Relaxed point defects in GaIn4Na5Mg10Te20 (Pmn21)

Each is one defect in a periodic cell, named by the atoms that it adds and removes. Nearby atoms may have rearranged, and its site needn't be the most stable one. Unless it was free, the lattice is the bulk crystal's, which may come from another functional.

Na in place of one In atom (Ga4In15Mg40Na21Te80, charge -1, atomic moments summing to 0.6 μB), relaxed in r2SCAN+rVV10:
160
Lattice="0 7.8857 -7.5256 0 7.8857 7.5256 47.4054 0 0" pbc="T T T"
Te 23.714 6.209 -4.945
Te 21.408 10.631 -4.861
Te 16.582 10.623 -4.845
Te 14.229 6.25 -4.74
Te 4.701 6.281 -4.716
Te 19.005 6.306 -4.672
Te 33.174 6.283 -4.706
Te 42.703 6.284 -4.714
Te 7.154 10.533 -4.718
Te 11.75 10.518 -4.728
Te 26.101 10.496 -4.736
Te 30.687 10.536 -4.741
Te 35.677 10.533 -4.722
Te 40.241 10.521 -4.714
Te 2.116 10.555 -4.728
Te 45.283 10.556 -4.728
Te 9.454 6.602 -4.514
Te 28.425 6.586 -4.514
Te 37.941 6.582 -4.504
Te 0 6.805 -4.507
Na 18.989 9.187 -3.921
Mg 7.134 5.243 -3.761
Mg 16.672 5.188 -3.8
Mg 21.334 5.171 -3.835
Mg 30.745 5.238 -3.753
Mg 40.29 5.244 -3.751
Mg 2.282 5.299 -3.758
Mg 26.043 5.264 -3.773
Mg 45.141 5.299 -3.764
Na 23.608 8.993 -3.797
Na 14.294 9.109 -3.78
Na 33.157 9.145 -3.788
Na 4.648 9.153 -3.795
Na 42.771 9.159 -3.787
In 28.39 9.284 -3.76
Ga 0.003 9.352 -3.774
Mg 11.833 5.278 -3.746
Mg 35.573 5.251 -3.743
In 9.466 9.299 -3.748
In 37.948 9.278 -3.733
Te 0 1.622 -1.143
Te -0.001 9.508 -1.142
Te 28.403 1.609 -0.963
Te 18.995 1.654 -0.951
Te 2.44 5.24 -0.972
Te 6.99 5.246 -0.968
Te 11.986 5.228 -0.968
Te 25.828 5.202 -0.981
Te 35.433 5.234 -0.958
Te 40.417 5.244 -0.961
Te 44.968 5.241 -0.973
Te 16.542 5.306 -1.014
Te 21.577 5.274 -1.032
Te 30.864 5.252 -0.959
Te 9.459 9.484 -0.956
Te 28.417 9.484 -0.968
Te 19.008 9.557 -0.995
Te 2.439 13.128 -0.974
Te 6.993 13.13 -0.964
Te 11.964 13.127 -0.997
Te 16.52 13.098 -0.982
Te 21.604 13.064 -0.996
Te 25.85 13.102 -1.011
Te 30.865 13.131 -0.956
Te 35.434 13.121 -0.959
Te 40.418 13.131 -0.962
Te 44.969 13.127 -0.973
Te 9.467 1.611 -0.949
Te 37.94 1.606 -0.942
Te 37.941 9.491 -0.942
Te 23.722 1.052 -0.793
Te 14.215 1.277 -0.807
Te 23.693 8.991 -0.763
Te 4.708 1.312 -0.731
Te 33.17 1.297 -0.738
Te 42.699 1.313 -0.736
Te 4.708 9.199 -0.746
Te 14.258 9.218 -0.742
Te 33.171 9.185 -0.75
Te 42.699 9.199 -0.74
Ga 23.691 6.444 -0.059
Mg 25.948 10.48 -0.057
Na 19.067 14.509 -0.125
Mg 2.356 2.639 -0.008
Mg 7.083 2.647 0.024
Mg 11.924 2.626 0.005
Mg 21.462 2.648 -0.048
Mg 25.93 2.577 -0.007
Mg 30.794 2.641 0.002
Mg 35.51 2.633 0.013
Mg 40.342 2.644 0.024
Mg 45.068 2.638 -0.005
Mg 16.549 2.705 -0.023
In 4.727 6.504 0.018
In 14.278 6.522 0.006
In 33.139 6.49 0.025
In 42.696 6.501 0.02
Na 9.518 6.623 -0.03
Na 28.303 6.617 -0.035
Na 37.916 6.634 -0.015
Na 0.012 6.715 -0.022
Na 19.062 6.714 -0.042
Mg 2.358 10.524 -0.014
Mg 7.082 10.529 0.032
Mg 11.908 10.528 -0.041
Mg 30.798 10.523 0.02
Mg 35.51 10.519 0.008
Mg 40.343 10.53 0.023
Mg 45.067 10.523 -0.004
Ga 23.698 14.279 -0.049
In 4.727 14.384 0.021
In 14.273 14.365 -0.004
In 33.139 14.372 0.029
In 42.697 14.386 0.021
Na 9.514 14.52 -0.023
Na 28.31 14.505 -0.028
Na 37.916 14.519 -0.016
Na 0.011 14.602 -0.021
Mg 21.345 10.443 0.056
Mg 16.691 10.498 0.066
Te 23.717 6.313 2.578
Te 11.645 10.589 2.746
Te 26.207 10.57 2.733
Te 4.7 6.281 2.809
Te 33.173 6.28 2.818
Te 42.703 6.282 2.811
Te 14.209 6.359 2.797
Te 16.665 10.445 2.846
Te 21.337 10.42 2.841
Te 7.123 10.517 2.817
Te 30.719 10.52 2.806
Te 35.683 10.537 2.799
Te 40.243 10.523 2.811
Te 2.113 10.559 2.792
Te 45.277 10.557 2.798
Te 9.463 6.585 3.009
Te 18.986 6.574 3.022
Te 28.409 6.568 3.011
Te 37.94 6.583 3.024
Te -0.001 6.807 3.018
Mg 11.86 5.249 3.75
Mg 16.617 5.226 3.74
Mg 21.356 5.243 3.717
Mg 26.004 5.234 3.719
Na 23.821 9.064 3.733
Na 14.119 9.189 3.711
Na 42.769 9.156 3.743
Ga 0 9.355 3.749
Mg 30.742 5.242 3.773
Mg 35.572 5.249 3.782
Mg 40.289 5.243 3.774
Mg 2.281 5.298 3.766
Mg 7.134 5.251 3.768
Mg 45.142 5.298 3.762
Na 4.621 9.144 3.753
Na 33.189 9.131 3.755
In 9.441 9.28 3.785
In 18.995 9.259 3.797
In 28.41 9.266 3.77
In 37.95 9.28 3.793

Mg in place of one Te atom (Ga4In16Mg41Na20Te79, charge +2), relaxed in r2SCAN+rVV10:
160
Lattice="0 7.8857 -7.5256 0 7.8857 7.5256 47.4054 0 0" pbc="T T T"
Te 23.64 6.196 -4.84
Te 42.751 6.313 -4.79
Te 35.695 10.547 -4.765
Te 40.266 10.535 -4.772
Te 45.41 10.59 -4.816
Te 4.87 6.348 -4.739
Te 33.151 6.272 -4.714
Te 21.116 10.457 -4.665
Te 26.085 10.469 -4.685
Te 30.644 10.495 -4.719
Te 2.267 10.575 -4.718
Te 37.951 6.593 -4.558
Te 0.097 6.824 -4.565
Te 28.37 6.525 -4.472
Te 16.598 10.339 -4.462
Te 14.193 6.294 -4.425
Te 9.697 6.981 -4.353
Te 18.913 6.444 -4.345
Na 4.949 9.324 -4.06
Na 13.783 9.311 -4.127
Mg 2.345 5.339 -3.859
Na 42.817 9.208 -3.882
Mg 35.588 5.259 -3.778
Mg 40.306 5.264 -3.831
Mg 45.154 5.327 -3.824
Mg 7.345 5.455 -3.846
Na 33.196 9.153 -3.8
In 37.967 9.288 -3.785
Ga 0.074 9.366 -3.822
Mg 11.749 5.25 -3.675
Mg 21.363 5.164 -3.655
Mg 26.037 5.192 -3.725
Mg 30.763 5.207 -3.733
Na 23.657 9.009 -3.743
In 28.395 9.223 -3.712
In 10.424 9.984 -3.681
Mg 16.603 5.116 -3.58
In 18.971 9.128 -3.546
Mg 12.071 2.412 -1.487
Na 9.485 7.059 -1.324
Te 0.049 1.672 -1.228
Te 0.05 9.504 -1.196
Te 9.464 1.487 -1.063
Te 2.606 5.255 -1.056
Te 45.025 13.146 -1.052
Te 37.953 1.606 -0.993
Te 7.119 5.201 -0.982
Te 35.426 5.225 -0.991
Te 40.461 5.248 -1.037
Te 45.02 5.268 -1.044
Te 37.954 9.489 -0.994
Te 2.455 13.127 -1.009
Te 35.428 13.11 -0.992
Te 40.46 13.133 -1.035
Te 7.034 13.201 -1.025
Te 18.842 1.556 -0.935
Te 28.364 1.568 -0.925
Te 21.489 5.135 -0.867
Te 25.754 5.155 -0.913
Te 30.853 5.218 -0.947
Te 4.822 9.225 -0.923
Te 28.374 9.453 -0.922
Te 9.559 9.87 -0.87
Te 21.486 13.038 -0.89
Te 25.76 13.048 -0.912
Te 30.853 13.103 -0.949
Te 4.614 1.284 -0.767
Te 33.153 1.28 -0.753
Te 42.726 1.324 -0.817
Te 16.345 5.158 -0.778
Te 14.124 9.082 -0.842
Te 33.156 9.164 -0.755
Te 42.729 9.216 -0.823
Te 18.92 9.411 -0.773
Te 16.461 13.133 -0.837
Te 23.618 1.013 -0.662
Te 11.756 5.087 -0.706
Te 23.644 8.886 -0.695
Te 11.926 13.065 -0.706
Mg 6.951 2.489 -0.197
Te 14.117 1.299 -0.096
Mg 45.052 2.663 -0.102
In 42.712 6.522 -0.056
Na 37.936 6.615 -0.076
Na 0.055 6.696 -0.117
Mg 2.368 10.505 -0.083
Mg 45.061 10.544 -0.095
In 42.716 14.398 -0.056
Na 37.935 14.502 -0.078
Na 47.385 14.662 -0.067
Mg 30.805 2.61 0.017
Mg 35.519 2.622 -0.026
Mg 2.27 2.709 0.026
Mg 40.343 2.654 -0.029
In 33.149 6.47 0.019
In 4.757 6.595 0.014
Na 28.326 6.568 -0.003
Mg 30.812 10.497 0.019
Mg 35.522 10.507 -0.025
Mg 40.345 10.537 -0.034
Mg 7.038 10.62 -0.007
In 4.701 14.354 -0.012
In 33.151 14.355 0.017
Na 28.334 14.458 0.002
Mg 21.368 2.5 0.056
Mg 25.95 2.528 0.06
Ga 23.655 6.343 0.06
Na 19.003 6.511 0.084
Mg 21.438 10.414 0.066
Mg 25.957 10.413 0.051
Mg 16.494 10.451 0.067
Ga 23.653 14.232 0.05
Na 19.07 14.487 0.139
In 14.144 6.493 0.227
Na 9.436 14.494 0.201
Mg 16.631 2.635 0.312
Mg 12 10.453 0.278
In 14.212 14.264 0.308
Mg 9.307 4.508 0.759
Te 7.808 2.812 2.511
Te 23.616 6.162 2.689
Te 42.747 6.293 2.733
Te 2.238 10.593 2.715
Te 45.365 10.593 2.711
Te 33.15 6.271 2.812
Te 4.78 6.365 2.787
Te 26.079 10.475 2.835
Te 30.645 10.492 2.808
Te 35.693 10.546 2.762
Te 40.271 10.537 2.75
Te 7.295 10.678 2.782
Te 9.559 6.482 2.909
Te 0.069 6.852 2.93
Te 16.473 10.425 2.882
Te 21.217 10.453 2.867
Te 14.103 6.207 3.018
Te 37.95 6.597 2.969
Te 18.844 6.524 3.136
Te 28.361 6.526 3.051
Te 12.03 10.384 3.156
In 9.493 9.262 3.626
Mg 2.269 5.337 3.713
Mg 7.112 5.262 3.734
Mg 35.588 5.259 3.747
Mg 40.298 5.261 3.698
Mg 45.158 5.33 3.695
Na 33.196 9.151 3.728
Na 42.802 9.18 3.651
Na 4.712 9.254 3.716
In 37.97 9.294 3.741
Ga 0.064 9.401 3.661
Mg 21.293 5.183 3.843
Mg 26.032 5.184 3.801
Mg 30.758 5.21 3.792
Na 23.71 8.951 3.829
In 28.389 9.225 3.81
In 18.91 9.276 3.76
Mg 16.594 5.062 3.859
Mg 11.783 5.119 4.047
Na 15.554 8.323 4.83

Mg in place of one Te atom (Ga4In16Mg41Na20Te79, charge -2), relaxed in r2SCAN+rVV10:
160
Lattice="0 7.8857 -7.5256 0 7.8857 7.5256 47.4054 0 0" pbc="T T T"
Te 23.686 6.327 -4.962
Te 14.169 6.421 -4.823
Te 16.541 10.552 -4.758
Te 21.172 10.614 -4.829
Te 26.106 10.564 -4.769
Te 4.753 6.204 -4.657
Te 42.723 6.243 -4.683
Te 33.176 6.292 -4.698
Te 2.117 10.521 -4.71
Te 35.674 10.53 -4.701
Te 40.249 10.497 -4.684
Te 45.28 10.508 -4.685
Te 30.684 10.565 -4.735
Te 18.949 6.645 -4.604
Te 9.459 6.405 -4.492
Te 28.403 6.605 -4.515
Te 37.95 6.562 -4.467
Te 0.033 6.755 -4.477
Te 7.171 10.221 -4.5
Na 13.63 9.391 -4.178
Mg 11.831 5.096 -3.912
Mg 16.543 5.321 -3.862
Mg 21.293 5.326 -3.863
Na 23.595 9.134 -3.859
Mg 26.011 5.294 -3.813
Na 33.165 9.151 -3.771
In 18.864 9.346 -3.826
In 28.386 9.312 -3.771
Mg 7.181 5.04 -3.719
Mg 2.342 5.242 -3.712
Mg 35.583 5.24 -3.731
Mg 40.31 5.22 -3.717
Mg 30.751 5.272 -3.744
Mg 45.182 5.256 -3.737
Na 4.565 9.04 -3.698
Na 42.775 9.112 -3.741
Ga 0.023 9.306 -3.747
In 37.951 9.265 -3.711
In 10.018 9.071 -3.509
Te 12.013 13.046 -1.332
Te 0.027 1.576 -1.096
Te 18.972 1.671 -1.061
Te 12.183 5.291 -1.137
Te 16.586 5.263 -1.075
Te 21.576 5.276 -1.055
Te 14.216 9.314 -1.08
Te 0.023 9.461 -1.109
Te 16.564 13.23 -1.088
Te 28.388 1.644 -0.972
Te 25.829 5.267 -1.011
Te 30.857 5.279 -0.955
Te 18.971 9.538 -1.031
Te 28.388 9.528 -0.972
Te 21.572 13.156 -1.045
Te 25.823 13.151 -1.013
Te 30.851 13.167 -0.954
Te 37.937 1.591 -0.911
Te 6.954 5.08 -0.906
Te 2.462 5.202 -0.922
Te 35.437 5.243 -0.946
Te 40.43 5.222 -0.928
Te 44.994 5.205 -0.938
Te 37.938 9.477 -0.912
Te 2.518 13.049 -0.928
Te 7.158 13.145 -0.914
Te 35.439 13.129 -0.947
Te 40.435 13.106 -0.93
Te 45.005 13.099 -0.93
Te 23.683 1.139 -0.797
Te 23.68 9.026 -0.815
Te 4.745 1.206 -0.697
Te 14.208 1.302 -0.681
Te 33.165 1.33 -0.715
Te 42.711 1.288 -0.696
Te 4.762 9.156 -0.679
Te 33.165 9.219 -0.73
Te 42.713 9.175 -0.694
Te 9.47 9.295 -0.724
Te 9.753 2.052 -0.427
Na 9.567 6.405 -0.168
In 14.337 6.684 -0.155
Mg 16.506 10.613 -0.179
Mg 21.377 2.65 -0.083
Ga 23.685 6.475 -0.084
Na 19.036 6.668 -0.116
Mg 21.378 10.528 -0.073
In 14.172 14.304 -0.1
Ga 23.682 14.355 -0.074
Na 19.045 14.583 -0.116
Mg 2.427 2.589 0.008
Mg 25.94 2.641 -0.039
Mg 35.527 2.647 0.04
Mg 45.105 2.598 0.038
Mg 16.54 2.675 -0.033
Mg 30.8 2.672 0.003
In 33.153 6.514 0.027
Na 37.938 6.617 0.023
Na 0.053 6.673 0.041
Na 28.325 6.661 -0.033
Mg 2.415 10.447 0.028
Mg 11.845 10.549 -0.01
Mg 25.937 10.523 -0.044
Mg 35.527 10.532 0.035
Mg 45.108 10.488 0.036
Mg 30.8 10.559 0
In 33.153 14.393 0.027
Na 0.103 14.543 0.004
Na 28.314 14.548 -0.033
Na 37.941 14.501 0.02
Na 9.703 14.752 -0.031
Mg 40.359 2.621 0.053
In 4.786 6.459 0.068
In 42.728 6.47 0.051
Mg 7.165 10.532 0.143
Mg 40.358 10.507 0.052
In 4.835 14.282 0.083
In 42.731 14.355 0.051
Mg 7.059 2.527 0.243
Mg 12.32 3.059 0.524
Mg 9.74 3.254 2.1
Te 23.697 6.32 2.555
Te 16.65 10.608 2.636
Te 14.344 6.569 2.653
Te 11.76 10.442 2.705
Te 21.228 10.604 2.711
Te 9.613 5.92 2.831
Te 42.724 6.248 2.845
Te 33.178 6.307 2.83
Te 2.131 10.5 2.838
Te 35.675 10.528 2.82
Te 40.244 10.5 2.841
Te 45.286 10.505 2.841
Te 26.108 10.57 2.753
Te 30.682 10.563 2.789
Te 4.774 6.211 2.865
Te 19 6.656 2.923
Te 7.181 10.388 2.862
Te 28.405 6.606 3.012
Te 37.952 6.561 3.06
Te 0.036 6.752 3.078
Mg 12.214 4.786 3.262
Mg 16.6 5.32 3.639
Mg 21.321 5.32 3.671
Mg 26.018 5.288 3.709
Na 23.629 9.11 3.688
In 18.9 9.363 3.664
Mg 7.154 4.987 3.81
Mg 35.581 5.244 3.795
Mg 40.314 5.218 3.807
Mg 2.361 5.252 3.816
Mg 30.757 5.275 3.781
Mg 45.179 5.254 3.797
Na 4.698 9.112 3.764
Na 42.77 9.121 3.783
Na 33.164 9.168 3.776
Ga 0.027 9.307 3.795
In 28.383 9.314 3.755
In 37.951 9.263 3.816
Na 14.189 9.325 3.857
In 9.538 8.931 4.054

Mg in place of one Te atom (Ga4In16Mg41Na20Te79, charge +1, atomic moments summing to 0.5 μB), relaxed in r2SCAN+rVV10:
160
Lattice="0 7.8857 -7.5256 0 7.8857 7.5256 47.4054 0 0" pbc="T T T"
Te 23.658 6.2 -4.858
Te 42.753 6.311 -4.767
Te 7.51 10.531 -4.846
Te 2.218 10.621 -4.764
Te 45.372 10.601 -4.787
Te 33.16 6.262 -4.705
Te 4.831 6.462 -4.747
Te 21.165 10.452 -4.677
Te 26.101 10.476 -4.696
Te 30.658 10.494 -4.712
Te 35.687 10.537 -4.741
Te 40.264 10.537 -4.747
Te 14.223 6.376 -4.566
Te 0.095 6.848 -4.552
Te 16.63 10.383 -4.584
Te 28.383 6.528 -4.473
Te 37.956 6.591 -4.53
Te 18.94 6.451 -4.406
Te 9.677 6.963 -4.221
Na 13.806 9.359 -4.075
Na 42.822 9.197 -3.85
Mg 35.594 5.252 -3.762
Mg 40.323 5.267 -3.803
Mg 45.187 5.345 -3.814
Mg 2.389 5.386 -3.832
Na 33.189 9.135 -3.781
In 37.97 9.288 -3.76
Ga 0.077 9.396 -3.826
Na 4.802 9.357 -3.824
In 10.261 9.912 -3.769
Mg 16.579 5.16 -3.671
Mg 21.351 5.157 -3.7
Mg 26.032 5.197 -3.733
Mg 30.761 5.207 -3.73
Mg 7.279 5.521 -3.748
Na 23.662 9.005 -3.744
In 28.396 9.225 -3.715
Mg 11.826 5.314 -3.648
In 18.947 9.142 -3.636
Mg 12.011 2.45 -1.465
Te 0.022 1.667 -1.194
Te 0.059 9.533 -1.192
Te 37.961 1.611 -0.967
Te 35.434 5.224 -0.974
Te 2.608 5.307 -1.03
Te 40.469 5.266 -1.012
Te 45.027 5.286 -1.026
Na 9.474 7.015 -1.002
Te 37.963 9.495 -0.967
Te 2.506 13.099 -0.999
Te 35.434 13.11 -0.975
Te 40.464 13.148 -1.012
Te 45.03 13.174 -1.032
Te 7.087 13.295 -1.028
Te 4.558 1.284 -0.924
Te 18.965 1.533 -0.902
Te 28.388 1.569 -0.926
Te 7.105 5.138 -0.904
Te 21.539 5.139 -0.903
Te 16.417 5.168 -0.869
Te 25.792 5.171 -0.924
Te 30.863 5.216 -0.944
Te 18.947 9.397 -0.854
Te 28.386 9.453 -0.924
Te 9.541 9.881 -0.906
Te 21.534 13.034 -0.914
Te 25.792 13.053 -0.923
Te 30.863 13.103 -0.942
Te 42.726 1.341 -0.793
Te 11.818 5.109 -0.768
Te 14.12 9.038 -0.773
Te 4.844 9.235 -0.755
Te 42.74 9.235 -0.794
Te 11.955 13.015 -0.806
Te 16.515 13.019 -0.836
Te 23.673 1.017 -0.696
Te 33.166 1.28 -0.739
Te 9.473 1.602 -0.745
Te 23.666 8.902 -0.7
Te 33.167 9.167 -0.74
Te 14.217 1.249 -0.397
Mg 6.836 2.456 -0.064
Mg 45.065 2.682 -0.068
Na 37.94 6.62 -0.05
Na 0.082 6.728 -0.1
Mg 45.096 10.567 -0.076
Na 0.061 14.637 -0.07
Mg 25.961 2.54 0.043
Mg 30.812 2.61 0.024
Mg 35.529 2.622 -0.004
Mg 2.302 2.726 -0.03
Mg 40.359 2.668 -0.011
Ga 23.673 6.356 0.038
Na 19.022 6.509 0.031
In 33.153 6.47 0.028
In 42.736 6.539 -0.035
Na 28.336 6.572 -0.001
Mg 21.414 10.407 0.05
Mg 25.955 10.421 0.042
Mg 2.394 10.501 -0.034
Mg 30.813 10.495 0.023
Mg 35.53 10.508 -0.005
Mg 40.363 10.55 -0.014
Mg 7.089 10.724 0.045
Ga 23.674 14.241 0.034
In 4.741 14.408 -0.028
In 33.154 14.355 0.028
In 42.732 14.414 -0.033
Na 28.335 14.46 0.003
Na 37.939 14.507 -0.049
Mg 21.423 2.514 0.056
In 4.823 6.557 0.076
Mg 16.504 10.371 0.062
In 14.242 14.254 0.149
Na 19.06 14.44 0.078
Mg 16.648 2.606 0.159
In 14.173 6.397 0.186
Mg 11.958 10.443 0.31
Na 9.531 14.476 0.308
Mg 9.369 4.126 0.836
Te 23.645 6.175 2.669
Te 9.609 6.277 2.702
Te 45.35 10.606 2.731
Te 33.157 6.262 2.82
Te 42.746 6.305 2.756
Te 4.798 6.355 2.845
Te 21.207 10.446 2.842
Te 26.097 10.477 2.83
Te 30.66 10.492 2.812
Te 35.687 10.537 2.783
Te 40.264 10.54 2.775
Te 2.198 10.632 2.757
Te 7.273 10.831 2.802
Te 16.594 10.435 2.862
Te 14.085 5.933 2.951
Te 37.952 6.594 2.996
Te 0.071 6.87 2.952
Te 18.906 6.504 3.087
Te 28.378 6.529 3.052
Te 11.914 10.459 3.174
Na 4.775 9.303 3.536
Mg 7.179 5.218 3.711
Mg 40.315 5.266 3.722
Mg 45.183 5.348 3.706
Mg 2.302 5.361 3.736
Na 33.19 9.134 3.746
Na 42.815 9.195 3.681
Ga 0.057 9.417 3.697
Mg 21.308 5.173 3.814
Mg 26.028 5.193 3.794
Mg 30.757 5.209 3.796
Mg 35.591 5.252 3.763
Na 23.68 8.974 3.79
In 9.338 9.141 3.778
In 18.929 9.214 3.825
In 28.393 9.229 3.808
In 37.971 9.292 3.765
Mg 11.677 4.869 3.929
Mg 16.635 5.096 3.892
Na 14.444 8.739 4.046

Mg in place of one Te atom (Ga4In16Mg41Na20Te79, charge -1, atomic moments summing to 0.4 μB), loosely relaxed in r2SCAN+rVV10:
160
Lattice="0 7.8857 -7.5256 0 7.8857 7.5256 47.4054 0 0" pbc="T T T"
Te 23.684 6.328 -4.965
Te 14.162 6.39 -4.809
Te 16.554 10.555 -4.753
Te 21.156 10.615 -4.833
Te 26.102 10.565 -4.767
Te 4.76 6.217 -4.658
Te 42.729 6.237 -4.681
Te 33.175 6.286 -4.692
Te 2.13 10.519 -4.71
Te 35.681 10.528 -4.694
Te 40.25 10.499 -4.684
Te 45.293 10.507 -4.687
Te 30.667 10.56 -4.728
Te 18.947 6.647 -4.606
Te 9.486 6.449 -4.465
Te 28.397 6.608 -4.516
Te 37.954 6.569 -4.466
Te 0.045 6.755 -4.482
Te 7.24 10.229 -4.508
Na 13.683 9.345 -4.166
Mg 11.821 5.074 -3.901
Mg 16.555 5.315 -3.858
Mg 21.296 5.33 -3.863
Na 23.582 9.138 -3.867
Mg 26.006 5.291 -3.813
Na 33.161 9.152 -3.778
In 18.87 9.339 -3.825
In 28.371 9.308 -3.762
Mg 7.183 5.07 -3.722
Mg 2.343 5.242 -3.717
Mg 35.592 5.246 -3.727
Mg 40.32 5.222 -3.713
Mg 30.744 5.274 -3.743
Mg 45.193 5.253 -3.739
Na 4.594 9.061 -3.716
Na 42.787 9.109 -3.75
Ga 0.032 9.302 -3.746
In 37.963 9.267 -3.699
In 10.1 9.141 -3.562
Te 12.002 13.034 -1.271
Te 0.032 1.573 -1.099
Te 18.967 1.676 -1.066
Te 12.15 5.328 -1.121
Te 16.587 5.273 -1.069
Te 21.577 5.279 -1.055
Te 14.211 9.313 -1.052
Te 0.032 9.463 -1.111
Te 16.559 13.238 -1.083
Te 21.572 13.16 -1.051
Te 28.386 1.646 -0.97
Te 25.826 5.268 -1.01
Te 30.86 5.278 -0.95
Te 28.386 9.532 -0.97
Te 18.968 9.551 -1.038
Te 25.82 13.157 -1.008
Te 30.859 13.164 -0.95
Te 37.936 1.592 -0.906
Te 6.954 5.074 -0.907
Te 2.47 5.202 -0.927
Te 35.43 5.243 -0.939
Te 40.436 5.219 -0.925
Te 45 5.203 -0.941
Te 37.937 9.481 -0.906
Te 2.532 13.04 -0.935
Te 7.158 13.146 -0.916
Te 35.429 13.129 -0.938
Te 40.441 13.105 -0.927
Te 45.011 13.097 -0.931
Te 23.678 1.139 -0.8
Te 23.681 9.023 -0.82
Te 9.481 9.332 -0.784
Te 4.735 1.202 -0.701
Te 33.161 1.322 -0.715
Te 42.718 1.284 -0.703
Te 4.774 9.153 -0.693
Te 33.163 9.208 -0.729
Te 42.719 9.17 -0.699
Te 14.211 1.311 -0.645
Te 9.72 1.993 -0.493
Na 9.522 6.448 -0.175
In 14.343 6.679 -0.152
Mg 16.513 10.618 -0.168
Mg 21.376 2.653 -0.089
Ga 23.685 6.477 -0.083
Na 19.049 6.684 -0.12
Mg 21.385 10.533 -0.082
In 14.18 14.301 -0.08
Ga 23.678 14.36 -0.074
Na 19.052 14.587 -0.115
Mg 2.414 2.591 0.01
Mg 25.935 2.641 -0.038
Mg 35.528 2.642 0.045
Mg 40.37 2.616 0.049
Mg 45.111 2.598 0.038
Mg 16.558 2.69 -0.024
Mg 30.795 2.668 0.009
In 33.152 6.51 0.04
Na 37.944 6.614 0.019
Na 0.055 6.675 0.035
Na 28.322 6.663 -0.035
Mg 2.42 10.443 0.03
Mg 11.844 10.524 0.036
Mg 25.932 10.526 -0.045
Mg 35.526 10.528 0.043
Mg 45.114 10.487 0.034
Mg 30.798 10.554 0.006
In 33.151 14.393 0.043
Na 0.113 14.54 -0.001
Na 28.32 14.548 -0.036
Na 37.945 14.497 0.018
Na 9.682 14.71 0.002
In 4.779 6.458 0.065
In 42.737 6.467 0.052
Mg 7.159 10.531 0.121
Mg 40.371 10.503 0.05
In 4.827 14.279 0.081
In 42.74 14.355 0.055
Mg 7.023 2.52 0.225
Mg 12.221 3.008 0.361
Mg 9.682 3.334 2.004
Te 23.694 6.316 2.554
Te 16.634 10.599 2.646
Te 14.3 6.466 2.654
Te 21.222 10.612 2.701
Te 9.615 5.997 2.833
Te 42.733 6.238 2.844
Te 33.177 6.295 2.833
Te 7.188 10.413 2.849
Te 11.75 10.395 2.76
Te 2.145 10.498 2.837
Te 35.68 10.528 2.83
Te 40.248 10.5 2.842
Te 45.3 10.504 2.837
Te 26.105 10.567 2.752
Te 30.674 10.56 2.796
Te 4.787 6.208 2.863
Te 18.987 6.662 2.919
Te 28.403 6.61 3.012
Te 37.954 6.566 3.061
Te 0.052 6.752 3.073
Mg 12.11 4.856 3.374
Mg 16.612 5.313 3.647
Mg 21.314 5.324 3.667
Mg 26.014 5.29 3.715
Na 23.622 9.113 3.687
In 18.906 9.37 3.659
Mg 7.153 5.002 3.819
Mg 2.362 5.249 3.81
Mg 35.59 5.246 3.799
Mg 40.324 5.222 3.812
Mg 30.75 5.275 3.783
Mg 45.192 5.252 3.798
Na 4.703 9.111 3.763
Na 42.789 9.113 3.769
Na 33.164 9.159 3.769
Ga 0.036 9.305 3.793
In 28.374 9.312 3.761
In 37.962 9.265 3.826
Na 14.205 9.248 3.865
In 9.48 8.923 4.055
